Relaxed crystal structures

Sm3Lu (P63/mmc), relaxed in r2SCAN:
{"group": "P6_3/mmc", "cell": {"a": 7.313, "c": 5.758}, "sites": [["Sm", "6h", 0.8312, 0.6624, 0.25], ["Lu", "2c", "1/3", "2/3", 0.25]]}

Co3Si (P63/mmc), relaxed in revTPSS:
{"group": "P6_3/mmc", "cell": {"a": 4.879, "c": 3.903}, "sites": [["Co", "6h", 0.8337, 0.6674, 0.25], ["Si", "2c", "1/3", "2/3", 0.25]]}
